Relaxed structures: amorphous B40W32Mo18Ti10

A learned potential made each cell by melting and quenching, and DFT then relaxed it at 0 K.

A cell of the glass, with its volume free (40 B, 18 Mo, 10 Ti and 32 W atoms), relaxed in r2SCAN:
100
Lattice="10.6631 0 0 0 10.6631 0 0 0 10.6631" pbc="T T T"
W 2.465 2.947 0.003
Mo 0.378 1.013 0.201
Ti 2.169 9.293 0.277
B 8.814 1.916 0.427
B 2.628 5.082 0.396
W 5.644 9.352 0.718
B 5.539 4.037 0.754
Ti 7.882 4.131 0.818
B 1.042 4.64 0.823
W 5.8 6.206 0.808
Mo 8.066 7.557 1.006
Mo 8.726 10.48 1.338
B 0.912 2.944 1.525
W 1.687 6.629 1.744
B 3.652 10.013 1.75
B 7.739 1.852 1.911
B 6.651 0.374 2.058
Mo 10.382 8.355 2.052
B 0.382 10.617 2.118
W 9.904 5.222 2.248
W 2.374 1.16 2.259
Mo 5.531 2.376 2.264
B 6.143 4.5 2.278
B 6.25 7.991 2.309
Ti 3.856 4.9 2.361
W 4.071 7.879 2.512
W 9.939 2.121 2.646
B 9.063 7.074 3.273
W 1.971 9.396 3.273
B 9.796 10.347 3.346
W 6.885 6.217 3.386
Mo 4.87 10.569 3.422
W 7.812 3.598 3.587
B 3.825 2.151 3.703
Ti 7.811 8.929 3.719
Ti 1.674 3.39 3.846
B 2.732 6.672 3.788
Ti 7.84 0.845 4.027
B 5.61 4.253 3.968
B 5.659 8.199 4.093
B 10.137 4.044 4.189
W 0.607 6.312 4.212
Mo 10.253 8.636 4.807
Ti 4.649 6.155 4.853
Ti 0.224 0.915 5.122
W 5.817 2.22 5.079
W 8.936 5.759 5.127
W 3.068 0.868 5.35
W 3.621 8.662 5.398
Mo 3.791 3.671 5.5
B 1.571 9.76 5.472
Mo 9.005 2.841 5.836
W 5.697 10.332 5.897
B 1.851 2.501 6.063
W 2.423 6.117 6.108
Mo 6.528 7.432 6.127
B 1.444 8.16 6.098
Ti 6.73 4.608 6.164
W 0.605 4.246 6.267
B 8.862 7.892 6.321
W 8.237 10.035 6.52
B 4.371 7.219 6.946
B 9.513 1.054 7.088
B 4.827 1.422 7.139
B 8.301 6.412 7.055
B 5.244 3.168 7.25
Mo 0.128 9.691 7.283
W 0.018 6.891 7.414
B 4.707 8.868 7.438
B 6.529 8.953 7.476
Mo 7.1 1.958 7.573
Mo 4.295 5.271 7.84
W 3.254 10.591 7.939
Mo 0.691 1.897 7.985
W 3.149 2.768 8.001
B 6.996 5.997 8.071
B 9.268 2.493 8.18
Mo 8.831 4.65 8.206
W 2.616 7.986 8.187
W 8.296 8.108 8.525
W 5.976 10.458 8.713
W 1.592 5.063 8.988
Mo 5.691 7.516 9.042
B 1.079 10.46 9.052
Mo 8.956 0.402 9.175
W 6.223 4.177 9.209
B 2.188 1.034 9.494
B 8.166 2.783 9.511
B 4.144 9.173 9.534
B 1.165 7.177 9.696
B 7.482 6.092 9.835
W 10.385 8.833 9.956
W 10.287 3.385 10.288
Ti 9.954 6.083 10.283
B 7.617 9.538 10.264
B 4.178 4.646 10.383
W 3.513 6.968 10.448
Mo 4.049 0.706 10.609
W 6.65 1.523 10.563
B 4.736 2.802 10.572

A cell of the glass, with its volume free (40 B, 18 Mo, 10 Ti and 32 W atoms), relaxed in r2SCAN:
100
Lattice="10.6425 0 0 0 10.6425 0 0 0 10.6425" pbc="T T T"
B 4.162 5.319 0.035
Mo 6.238 6.071 0.03
Mo 5.65 0.513 0.524
Mo 10.34 2.881 0.482
B 1.546 7.744 0.517
B 7.839 1.978 0.597
Ti 2.399 3.947 0.768
W 8.358 7.429 0.944
Ti 8.109 4.368 1.037
W 0.061 6.094 0.978
B 10.334 0.685 1.053
B 4.188 2.316 1.105
Mo 3.081 9.245 1.171
Ti 2.192 1.118 1.343
W 5.691 8.646 1.289
Mo 0.183 9.26 1.391
W 8.141 10.233 1.406
Ti 3.485 6.529 1.698
Mo 4.983 4.266 2.05
B 10.097 4.379 2.333
W 6.3 2.039 2.514
W 9.138 1.844 2.6
B 3.237 2.654 2.618
B 1.262 5.198 2.593
B 8.992 5.779 2.65
B 7.395 8.5 2.699
B 0.438 0.499 2.797
Mo 6.708 6.333 2.915
B 1.983 10.028 3.015
W 1.563 7.533 3.087
W 4.488 10.621 3.192
W 0.856 2.972 3.261
Mo 9.382 7.94 3.369
B 5.918 8.792 3.473
B 9.632 10.379 3.47
B 4.734 5.731 3.645
B 0.406 9.462 3.663
W 7.445 10.384 3.947
B 4.399 2.54 3.959
W 8.515 3.966 3.991
W 2.868 4.594 4.032
W 4.134 7.818 4.24
B 7.482 2.084 4.29
B 8.553 6.111 4.383
W 2.528 1.304 4.488
Mo 5.911 4.01 4.684
Ti 0.125 5.517 4.711
B 5.623 9.547 5.005
W 7.157 7.736 5.136
W 1.874 9.099 5.232
B 0.555 1.913 5.347
B 2.196 6.775 5.339
Mo 9.068 1.177 5.437
Mo 5.746 1.347 5.498
B 1.448 3.361 5.513
B 9.324 7.103 5.578
W 9.749 9.301 5.698
B 0.629 0.376 5.942
B 7.68 2.977 5.885
Mo 4.739 5.914 5.954
Ti 3.732 3.143 6.234
B 5.263 8.306 6.303
W 3.986 10.206 6.321
Mo 8.007 5.274 6.519
Mo 9.999 3.233 6.701
W 7.183 9.756 6.774
Ti 1.936 5.057 6.909
B 7.768 1.704 7.135
B 10.154 5.261 7.194
W 0.356 7.223 7.166
B 8.562 7.793 7.243
Ti 3.263 7.702 7.318
Mo 1.718 1.793 7.448
B 4.272 1.431 7.542
W 6.051 3.235 7.532
W 1.257 9.708 7.632
Mo 6.321 7.02 7.818
B 5.249 9.044 8.062
W 9.353 0.388 8.205
Mo 6.178 0.696 8.52
W 4.395 5.011 8.513
B 10.546 2.265 8.825
B 6.917 4.884 8.8
B 2.376 3.967 8.881
W 8.746 6.186 9.034
W 3.55 10.304 9.017
W 8.322 2.867 9.11
W 0.241 4.557 9.174
W 7.488 8.905 9.439
Mo 3.699 2.263 9.455
W 2.203 6.233 9.602
W 10.441 8.204 9.581
B 2.18 8.577 9.594
B 1.47 2.616 9.688
Ti 0.913 0.305 9.84
W 4.414 7.598 9.758
B 5.412 9.539 9.808
B 7.982 0.694 10.02
B 9.446 10.202 10.276
Ti 5.869 3.287 10.416

A cell of the glass, with its volume free (40 B, 18 Mo, 10 Ti and 32 W atoms), relaxed in r2SCAN:
100
Lattice="10.6672 0 0 0 10.6672 0 0 0 10.6672" pbc="T T T"
B 6.636 8.115 0.117
B 8.095 9.039 0.246
W 8.779 6.98 0.487
B 1.669 10.521 0.498
W 2.961 7.093 0.561
W 2.714 1.713 0.705
Ti 7.55 4.54 0.772
B 4.966 8.693 0.769
B 0.618 7.42 1.178
Mo 9.324 2.736 1.291
Ti 5.761 6.507 1.345
W 3.198 4.336 1.367
Mo 6.867 1.759 1.732
Mo 0.21 5.138 1.664
Mo 4.509 0.112 1.796
B 8.746 0.535 1.776
W 0.312 0.896 1.808
B 1.219 3.041 1.933
B 4.562 2.393 1.983
Ti 9.588 9.16 2.167
Ti 6.906 9.428 2.287
Ti 1.663 9.21 2.417
B 4.061 6.039 2.607
B 9.278 4.447 2.734
B 10.485 7.184 2.698
W 5.496 4.208 2.837
Mo 4.193 8.325 2.861
B 1.698 4.261 3.201
W 1.999 6.534 3.194
Ti 8.222 6.52 3.293
Mo 2.811 2.182 3.452
B 3.367 4.649 3.569
B 3.428 10.492 3.713
W 8.698 0.892 3.831
W 7.828 3.514 3.84
W 0.071 2.857 3.937
W 5.558 1.485 3.967
B 8.261 8.78 4.141
B 5.091 9.975 4.214
W 10.469 5.519 4.399
W 0.046 8.185 4.701
Mo 0.606 0.124 4.802
B 6.559 5.679 4.823
W 6.12 8.034 4.832
W 4.247 6.169 4.971
W 2.996 8.749 5.182
B 9.213 9.755 5.264
B 7.211 1.941 5.402
Ti 2.26 4.491 5.449
B 1.743 6.775 5.416
W 3.609 0.772 5.743
Mo 5.501 3.788 5.657
Mo 7.128 10.296 5.665
B 0.149 3.838 6.005
Mo 8.481 7.429 6.052
W 8.135 4.688 6.195
B 5.738 1.461 6.303
Mo 9.28 2.11 6.332
W 1.606 2.078 6.544
B 4.564 7.827 6.488
B 6.94 2.751 6.924
Mo 0.102 6.068 6.959
B 0.176 0.674 7.09
B 4.091 4.882 7.096
Ti 6.085 6.383 7.249
B 9.875 4.023 7.417
Mo 2.807 6.829 7.388
W 1.845 9.765 7.425
Ti 4.937 9.812 7.378
W 9.734 9.546 7.469
W 4.32 2.63 7.799
Ti 1.955 4.352 8.032
B 0.769 7.975 8.132
B 3.12 0.761 8.195
B 9.422 0.939 8.205
W 7.062 1.015 8.201
B 9.759 7.607 8.499
W 8.574 5.735 8.644
Mo 6.611 3.959 8.663
B 2.319 2.305 8.822
B 10.508 4.591 8.837
Mo 7.635 8.427 8.778
B 4.767 0.808 9.024
B 2.279 8.125 9.14
W 9.142 2.896 9.157
W 0.76 0.852 9.288
W 4.858 7.824 9.327
Mo 4.544 5.18 9.414
Mo 0.658 6.354 9.735
B 3.158 3.48 9.828
B 6.705 6.423 9.768
W 3.357 9.939 9.96
B 2.444 5.135 10.132
W 8.842 0.302 10.303
B 7.382 2.252 10.3
W 0.485 9.018 10.26
W 6.18 10.325 10.298
W 0.928 3.416 10.367
B 9.7 4.785 10.42
Mo 5.155 2.483 10.465

A cell of the glass, with its volume free (40 B, 18 Mo, 10 Ti and 32 W atoms), relaxed in r2SCAN:
100
Lattice="10.6662 0 0 0 10.6662 0 0 0 10.6662" pbc="T T T"
B 3.783 0.797 0.137
B 7.678 7.905 0.442
Mo 2.686 9.377 0.734
B 3.246 7.109 0.754
B 6.887 1.526 0.9
W 5.453 8.361 0.892
W 8.013 10.128 1.001
W 3.978 2.877 1.242
B 0.565 5.579 1.314
Mo 8.955 2.221 1.477
Mo 1.073 3.27 1.48
B 5.219 4.586 1.579
W 9.54 7.256 1.618
W 0.041 9.759 1.745
Ti 5.164 0.216 1.821
Ti 8.927 4.678 1.921
Ti 6.607 6.177 1.92
W 3.004 5.208 2.037
W 2.441 0.932 2.121
B 7.542 8.18 2.131
B 0.196 1.288 2.309
W 1.551 7.379 2.388
B 7.289 0.954 2.58
W 6.438 3.065 2.647
Mo 4.038 8.001 2.94
B 8.812 8.976 3.062
B 2.142 9.485 3.055
B 4.41 1.779 3.344
B 10.517 2.645 3.408
W 0.386 4.991 3.538
Mo 6.621 9.54 3.504
B 7.255 4.9 3.627
W 9.193 0.547 3.805
Mo 4.926 5.211 3.828
W 2.586 3.067 3.971
Ti 8.419 6.712 4.23
Mo 1.155 0.514 4.311
Mo 0.001 8.548 4.262
B 5.026 3.161 4.448
B 2.401 8.411 4.485
Mo 3.941 10.297 4.479
W 8.69 3.534 4.604
W 6.476 1.326 4.75
W 2.518 6.078 4.679
B 4.271 1.883 5.19
Ti 5.515 7.733 5.212
W 8.201 9.31 5.523
B 1.599 4.225 5.587
B 1.384 7.606 5.736
B 5.926 9.937 5.746
W 0.128 2.518 5.763
B 10.318 10.307 5.782
B 4.365 6.052 5.852
Ti 6.43 4.702 5.979
B 8.533 5.242 6.016
Mo 10.598 5.697 6.087
B 5.05 0.756 6.348
W 3.762 4.047 6.323
W 1.878 9.594 6.401
Mo 8.591 1.207 6.656
Mo 2.698 1.45 6.65
B 6.56 8.739 7.005
Ti 10.415 8.12 7.184
Mo 2.561 6.656 7.32
W 8.024 6.954 7.286
Mo 4.473 9.538 7.459
Mo 6.292 2.451 7.602
W 5.394 6.621 7.74
W 8.748 3.924 7.793
W 1.296 3.977 7.832
B 8.237 9.296 7.773
B 4.493 1.081 7.929
W 10.622 0.072 8.022
B 10.253 2.278 8.044
B 5.181 4.3 8.166
B 6.759 4.872 8.362
B 3.644 5.008 8.408
B 0.684 6.093 8.434
B 1.283 1.863 8.535
W 2.609 0.081 9.038
B 9.796 6.669 8.956
B 7.824 10.488 9.015
Ti 3.712 2.791 9.117
W 6.481 8.736 9.218
Ti 3.568 7.895 9.326
Mo 8.533 1.763 9.548
W 5.876 0.804 9.702
W 9.352 8.797 9.737
B 1.379 3.052 9.896
W 7.862 6.066 9.896
B 0.81 9.587 9.974
W 10.388 4.683 10.069
B 4.493 9.809 10.103
W 2.319 5.163 10.183
Ti 4.934 5.629 10.241
B 8.482 3.906 10.368
W 0.908 7.381 10.392
Mo 6.456 3.513 10.522
Mo 0.296 1.01 10.62
B 2.362 1.825 10.65

A cell of the glass, with its volume free (40 B, 18 Mo, 10 Ti and 32 W atoms), relaxed in r2SCAN:
100
Lattice="10.6646 0 0 0 10.6646 0 0 0 10.6646" pbc="T T T"
W 6.174 2.049 0.033
W 6.327 6.594 0.108
W 3.539 7.185 0.423
W 0.65 3.949 0.593
W 8.699 5.549 0.718
W 10.48 0.89 0.904
W 4.187 0.231 1.218
B 4.365 2.756 1.195
Ti 8.559 3.001 1.261
Mo 7.395 0.114 1.364
W 2.247 2.071 1.412
Ti 8.721 8.109 1.442
Mo 0.785 6.62 1.463
W 1.736 9.366 1.671
W 3.03 4.68 1.875
W 6.138 4.225 1.974
B 5.068 6.206 2.034
W 5.704 8.433 2.107
B 5.696 1.889 2.191
B 10.139 4.74 2.211
B 7.057 6.568 2.29
B 8.977 1.156 2.567
B 10.618 8.317 2.977
B 3.754 9.617 3.039
Mo 10.372 2.7 3.225
W 3.371 7.193 3.168
B 1.978 3.348 3.422
B 4.606 4.91 3.357
W 8.41 5.194 3.415
B 8.008 0.184 3.525
Mo 1.83 0.855 3.495
B 1.122 7.275 3.529
Ti 5.817 0.12 3.641
Mo 7.465 2.45 3.624
Mo 4.163 2.584 3.708
Mo 10.086 10.24 3.655
W 0.589 5.205 4.167
Ti 7.607 8.628 4.18
Mo 5.883 6.351 4.269
B 4.879 8.746 4.276
Ti 1.994 9.081 4.458
B 9.48 3.797 4.957
W 3.211 5.067 4.997
B 5.341 4.037 5.07
B 1.919 6.923 5.061
B 7.723 0.161 5.207
W 10.362 7.705 5.277
W 3.931 0.006 5.446
B 9.406 5.638 5.356
B 2.518 1.452 5.452
W 1.133 2.922 5.559
Ti 6.214 1.881 5.834
W 7.503 4.375 5.887
W 3.844 7.757 6.041
Mo 0.724 10.58 6.053
Mo 9.218 1.839 6.195
B 5.991 7.528 6.157
W 7.965 6.953 6.499
B 1.588 7.962 6.463
Mo 6.186 9.684 6.451
Mo 3.759 2.878 6.599
B 1.837 4.676 6.61
Mo 9.011 9.56 6.787
W 5.246 5.455 6.972
B 2.48 9.354 6.976
Mo 10.137 4.55 7.082
B 4.807 0.916 7.443
B 0.34 2.288 7.437
B 4.111 9.733 7.543
Ti 2.342 0.885 7.742
B 8.111 3.168 7.68
Ti 2.675 6.21 8.034
Mo 7.734 0.945 8.203
Ti 5.866 3.042 8.25
B 3.906 4.142 8.32
W 0.446 8.518 8.284
B 7.315 9.3 8.342
Mo 5.615 7.749 8.489
W 1.76 3.72 8.584
W 7.557 5.17 8.637
W 10.623 0.552 8.708
W 8.475 7.481 9.172
W 9.844 3.018 9.272
Mo 5.546 10.486 9.277
W 10.604 5.898 9.421
Mo 3.729 1.921 9.53
B 7.729 2.93 9.479
Ti 2.944 9.256 9.5
W 8.863 9.822 9.949
B 1.612 7.302 9.982
B 1.267 2.017 10.072
B 8.444 1.416 10.267
W 4.534 4.661 10.289
B 0.603 9.722 10.316
B 2.087 5.523 10.362
B 1.941 0.379 10.516
B 6.861 4.242 10.513
B 10.606 8.071 10.483
B 5.055 8.748 10.606
B 6.846 8.819 10.562

A cell of the glass, with its volume free (40 B, 18 Mo, 10 Ti and 32 W atoms), relaxed in r2SCAN:
100
Lattice="10.6514 0 0 0 10.6514 0 0 0 10.6514" pbc="T T T"
B 5.408 6.39 0.002
W 7.472 7.476 0.241
B 4.85 0.861 0.473
Ti 10.566 4.337 0.488
Ti 1.056 8.967 0.538
B 8.33 5.091 0.607
W 3.304 7.043 0.581
W 10.56 1.291 0.677
B 1.733 2.558 0.823
W 6.553 10.043 0.954
B 5.458 7.828 1.122
B 8.293 0.963 1.17
B 4.865 3.81 1.238
W 2.695 4.482 1.179
W 3.917 9.603 1.396
Mo 6.269 2.207 1.688
Ti 0.771 6.335 2.137
W 9.13 9.276 2.051
Ti 3.635 1.738 2.197
W 8.677 3.183 2.238
Ti 6.131 5.669 2.177
W 8.732 6.26 2.449
B 4.476 7.537 2.503
B 3.427 6.074 2.628
W 1.357 0.302 2.686
B 0.449 8.954 2.85
B 5.414 0.232 2.869
B 9.888 1.296 2.912
Mo 0.773 3.206 2.872
Mo 2.368 8.02 3.113
W 6.365 8.567 3.215
W 4.335 4.073 3.327
W 7.645 0.537 3.461
B 7.674 4.746 3.903
W 3.626 10.114 4.033
B 8.394 8.894 4.215
Mo 2.061 5.264 4.301
Mo 10.33 7.674 4.407
W 5.377 1.833 4.542
W 4.544 6.654 4.526
B 1.347 9.388 4.482
Mo 2.549 2.365 4.616
B 6.066 4.971 4.631
B 5.687 10.266 4.586
W 10.045 10.466 4.744
Mo 9.248 2.515 4.782
Mo 9.768 5.094 4.77
B 1.646 0.439 4.915
W 7.471 6.883 5.064
B 0.627 3.422 5.286
B 7.317 1.682 5.59
B 0.779 6.289 5.704
B 9.007 8.513 5.933
W 4.302 4.06 6.021
Mo 2.296 7.792 5.951
W 7.377 10.065 5.957
W 7.405 3.94 6.13
B 1.269 10.013 6.187
Mo 5.141 8.622 6.262
Ti 3.664 0.486 6.397
B 3.571 6.035 6.517
Mo 0.749 1.606 6.682
B 8.474 5.815 6.761
B 2.769 2.575 6.86
Mo 1.683 4.718 7.024
W 5.891 6.002 7.057
W 8.51 1.526 7.446
W 10.293 6.961 7.371
Ti 9.872 3.835 7.495
W 9.952 9.875 7.464
B 3.851 7.322 7.579
Ti 5.485 2.472 7.681
B 6.12 9.726 7.835
Mo 7.66 7.95 7.884
B 3.372 3.414 8.177
W 2.063 9.72 8.204
B 7.761 10.234 8.175
B 2.959 1.582 8.333
B 7.568 3.321 8.385
B 10.344 1.376 8.833
Mo 1.972 7.232 8.856
Ti 4.066 5.333 8.995
B 0.432 5.373 9.005
W 8.466 5.443 8.99
W 4.545 0.028 9.062
B 0.141 8.684 9.112
W 1.336 3.049 9.246
B 6.381 6.318 9.212
W 5.018 8.091 9.179
B 6.814 9.519 9.452
B 0.443 10.475 9.508
Mo 6.684 1.357 9.657
B 3.09 8.983 10.041
Ti 8.769 2.716 10.13
Mo 6.346 4.282 10.145
W 8.975 10.085 10.058
W 4.01 2.69 10.181
Mo 10 7.022 10.393
Mo 2.43 0.567 10.509
B 1.414 5.894 10.535
